Relaxed structures: I4/mmm In(110) on Pm-3m CuAu3(110)

6 cells of In(110) on 3 of CuAu3(110), with [1-11] along [1-11]; the film is strained by +4.3% and −1.8% in the plane and −1.9% along its normal. The learned potential PET-MAD placed the film on the substrate, for up to three pairs of terminations. DFT then relaxed up to 6 Å on each side of the interface, with the rest of the substrate held and the rest of the film rigid, and the same atoms of each slab alone.

The interface (Au45Cu15In30), relaxed in r2SCAN+rVV10:
90
Lattice="3.9988 5.6551 0 -7.9975 5.6551 0 0 0 38.4" pbc="T T F"
Au -7.997 5.654 7.268
Au -3.998 5.654 7.268
Au 0.001 5.654 7.268
Cu -3.998 2.828 7.415
Cu 0.001 2.828 7.415
Cu -3.998 8.483 7.415
Au -1.999 1.435 8.441
Au -1.999 4.219 8.444
Au 2 4.219 8.444
Au -5.998 7.091 8.441
Au -1.999 7.091 8.441
Au -1.999 9.874 8.444
Au -3.999 2.828 10.024
Au 0 2.828 10.024
Cu -4.004 5.656 9.987
Cu -0.005 5.656 9.987
Cu 3.994 5.656 9.987
Au -3.999 8.483 10.024
Au -5.999 4.251 11.364
Au -2 4.251 11.364
Au 1.999 4.251 11.364
Au -5.999 7.057 11.363
Au -2 7.057 11.363
Au 1.999 7.057 11.363
Au 0 0 12.786
Cu -3.999 2.828 12.786
Cu 0 2.828 12.786
Au -3.999 5.655 12.786
Au 0 5.655 12.786
Cu -3.999 8.483 12.786
Au -1.999 1.414 14.2
Au -5.998 4.241 14.2
Au -1.999 4.241 14.2
Au 1.999 4.241 14.2
Au -5.998 7.069 14.2
Au -1.999 7.069 14.2
Au -3.993 2.826 15.583
Au 0.002 2.827 15.579
Cu -7.994 5.653 15.585
Cu -3.992 5.657 15.574
Cu 0.001 5.657 15.597
Au -3.994 8.479 15.586
Au -1.978 4.229 17.024
Au 2.008 4.246 17.019
Au -6.003 7.082 17.015
Au -1.982 7.069 17.03
Au 2 7.066 17.027
Au -1.989 9.882 17.017
Cu 0.011 2.833 18.379
Au -7.965 5.643 18.411
Au -3.994 5.65 18.366
Au -0.006 5.656 18.445
Cu -3.977 8.486 18.37
Cu 0.014 8.457 18.374
Au 2 4.243 19.843
Au -5.961 7.109 19.825
Au -1.948 1.424 19.853
Au -5.913 4.195 19.854
Au -2.043 4.194 19.856
Au -2.064 7.042 19.891
In 0.04 2.872 21.298
In -3.953 8.625 21.32
In -0.011 8.266 21.351
In -5.539 5.755 22.149
In 2.485 5.675 22.201
In -2.296 5.503 22.271
In -1.579 2.942 23.935
In 1.738 3.208 23.949
In 0.106 6.204 23.928
In -3.442 7.589 24.084
In -4.7 3.716 24.159
In -7.502 5.864 24.388
In 0.035 2.695 26.541
In -2.63 4.58 26.541
In 2.035 5.523 26.541
In -5.296 6.465 26.541
In -0.631 7.408 26.541
In -3.297 9.293 26.541
In -2.296 2.218 28.83
In -4.962 4.103 28.83
In -0.297 5.046 28.83
In -7.628 5.989 28.83
In -2.963 6.931 28.83
In -5.629 8.816 28.83
In 0.037 2.694 31.12
In -2.629 4.579 31.12
In 2.036 5.521 31.12
In -5.295 6.464 31.12
In -0.63 7.406 31.12
In -3.296 9.291 31.12

The strained slab of I4/mmm In(110) alone (In30), relaxed in r2SCAN+rVV10:
30
Lattice="3.9988 5.6551 0 -7.9975 5.6551 0 0 0 22.4" pbc="T T F"
In 0.106 2.853 6.379
In -2.56 4.738 6.379
In 2.105 5.68 6.379
In -5.226 6.623 6.379
In -0.561 7.565 6.379
In -3.227 9.45 6.379
In -2.227 2.381 8.721
In -4.893 4.266 8.721
In -0.228 5.209 8.721
In -7.559 6.152 8.721
In -2.894 7.094 8.721
In -5.559 8.979 8.721
In 0.106 2.852 11.203
In -2.56 4.737 11.203
In 2.106 5.679 11.203
In -5.226 6.622 11.203
In -0.56 7.564 11.203
In -3.226 9.449 11.203
In -2.225 2.375 13.493
In -4.891 4.26 13.493
In -0.226 5.203 13.493
In -7.557 6.145 13.493
In -2.892 7.088 13.493
In -5.558 8.973 13.493
In 0.108 2.85 15.783
In -2.558 4.735 15.783
In 2.107 5.678 15.783
In -5.224 6.62 15.783
In -0.559 7.563 15.783
In -3.225 9.448 15.783

The interface (Au45Cu15In30), relaxed in r2SCAN+rVV10:
90
Lattice="3.9988 5.6551 0 -7.9975 5.6551 0 0 0 38.4" pbc="T T F"
Au -5.995 4.532 6.999
Au -1.996 4.532 6.999
Au 2.003 4.532 6.999
Au 0.003 2.819 8.094
Au -3.996 8.474 8.094
Au 0.003 8.474 8.094
Cu -7.994 5.654 8.227
Cu -3.996 5.654 8.227
Cu 0.003 5.654 8.227
Au -5.996 6.98 9.341
Au -1.998 6.98 9.341
Au 2.001 6.98 9.341
Au -2 4.126 9.671
Au 1.999 4.126 9.671
Au -2 9.781 9.671
Au 0.001 0.047 10.969
Cu 0 2.774 10.962
Au -3.998 5.702 10.969
Au 0.001 5.702 10.969
Cu -3.999 8.429 10.962
Cu 0 8.429 10.962
Au -1.999 1.414 12.386
Au -5.998 4.241 12.386
Au -1.999 4.241 12.386
Au 1.999 4.241 12.386
Au -5.998 7.069 12.386
Au -1.999 7.069 12.386
Cu 0 0 13.799
Au -3.999 2.828 13.799
Au 0 2.828 13.799
Cu -3.999 5.655 13.799
Cu 0 5.655 13.799
Au -3.999 8.483 13.799
Au -2 1.459 15.236
Au -5.991 4.278 15.167
Au -2 4.286 15.16
Au 2.002 4.282 15.161
Au -5.998 7.107 15.234
Au -2.004 7.112 15.238
Au 0.001 0.032 16.598
Cu 0.014 2.813 16.628
Au -4.001 5.685 16.605
Au 0.004 5.685 16.597
Cu -3.992 8.465 16.629
Cu -0.011 8.463 16.628
Au -1.989 4.173 17.93
Au 2.026 4.163 17.933
Au -2.017 9.828 17.945
Au -6.002 7.028 18.134
Au -2.002 7.009 18.139
Au 2.001 7.021 18.112
Cu -4.009 5.654 19.331
Cu 0.023 5.65 19.336
Cu -7.976 5.659 19.353
Au -0.013 2.823 19.518
Au -0.008 8.473 19.483
Au -3.972 8.419 19.554
Au -5.963 4.483 20.744
Au 2.03 4.482 20.702
Au -2.023 4.551 20.72
In -2.005 1.593 21.047
In -6.036 7.283 21.154
In -1.911 7.293 21.24
In -3.976 10.452 22.548
In -0.017 4.373 22.561
In -4.005 5.131 22.551
In 0.576 7.367 23.595
In -4.81 7.573 24.065
In 0.084 1.823 24.167
In -2.017 8.683 24.163
In -2.343 4.298 24.823
In 2.087 5.037 24.807
In -2.162 1.926 26.867
In -4.828 3.811 26.867
In -0.162 4.753 26.867
In -7.493 5.696 26.867
In -2.828 6.639 26.867
In -5.494 8.524 26.867
In 0.172 2.392 29.157
In -2.494 4.277 29.157
In 2.171 5.219 29.157
In -5.16 6.162 29.157
In -0.494 7.105 29.157
In -3.16 8.989 29.157
In -2.16 1.925 31.447
In -4.826 3.81 31.447
In -0.161 4.752 31.447
In -7.492 5.695 31.447
In -2.827 6.637 31.447
In -5.493 8.522 31.447

The interface (Au45Cu15In30), relaxed in r2SCAN+rVV10:
90
Lattice="3.9988 5.6551 0 -7.9975 5.6551 0 0 0 38.4" pbc="T T F"
Au -5.997 4.301 7.282
Au -1.998 4.301 7.282
Au 2.001 4.301 7.282
Au -5.997 7.015 7.279
Au -1.998 7.015 7.279
Au 2 7.015 7.279
Cu 0 0.005 8.555
Au -3.998 2.829 8.588
Au 0.001 2.829 8.588
Cu -3.999 5.66 8.555
Cu 0 5.66 8.555
Au -3.998 8.484 8.588
Au -2 1.426 10.085
Au -2 4.231 10.085
Au 1.999 4.231 10.085
Au -5.999 7.081 10.085
Au -2 7.081 10.085
Au -2 9.886 10.085
Au 0 0.001 11.466
Cu -4 2.83 11.472
Cu -0.001 2.83 11.472
Au -3.998 5.656 11.466
Au 0 5.656 11.466
Cu -4 8.485 11.472
Au -1.999 1.414 12.894
Au -5.998 4.241 12.894
Au -1.999 4.241 12.894
Au 1.999 4.241 12.894
Au -5.998 7.069 12.894
Au -1.999 7.069 12.894
Cu 0 0 14.307
Au -3.999 2.828 14.307
Au 0 2.828 14.307
Cu -3.999 5.655 14.307
Cu 0 5.655 14.307
Au -3.999 8.483 14.307
Au -6.008 4.259 15.688
Au -1.995 4.263 15.684
Au 2 4.27 15.687
Au -6.008 7.096 15.733
Au -2.006 7.098 15.742
Au -2.005 1.447 15.751
Au -0.004 0.021 17.103
Au -4.011 5.647 17.083
Au -0.005 5.677 17.106
Cu -0.018 8.46 17.145
Cu 0 2.814 17.156
Cu -4.021 8.458 17.151
Au -2.003 4.166 18.485
Au 2 4.193 18.487
Au -2.031 9.834 18.496
Au -5.998 7.034 18.636
Au -2.063 7.017 18.634
Au 2.022 7.013 18.675
Cu -4.027 5.54 19.751
Cu -0.035 5.579 19.78
Cu -3.955 11.25 19.806
Au -0.019 8.412 19.949
Au 0.014 2.85 20.012
Au -4.051 8.479 20.038
In -2.079 4.247 21.358
In 2.008 4.514 21.363
In -2.007 9.787 21.401
In -4.243 6.676 22.094
In -0.338 6.772 22.125
In 0.381 1.204 22.15
In -3.893 3.523 23.931
In -0.391 3.665 23.886
In 1.995 6.259 24.009
In -5.332 8.62 24.02
In -6.745 4.899 24.284
In -2.309 6.318 24.35
In 0.747 1.883 26.534
In -1.919 3.768 26.534
In 2.746 4.71 26.534
In -4.585 5.653 26.534
In 0.08 6.596 26.534
In -2.586 8.48 26.534
In -1.585 1.406 28.824
In -4.251 3.291 28.824
In 0.414 4.234 28.824
In -6.917 5.176 28.824
In -2.252 6.119 28.824
In -4.917 8.004 28.824
In 0.748 1.882 31.114
In -1.918 3.767 31.114
In 2.747 4.709 31.114
In -4.584 5.652 31.114
In 0.081 6.594 31.114
In -2.584 8.479 31.114
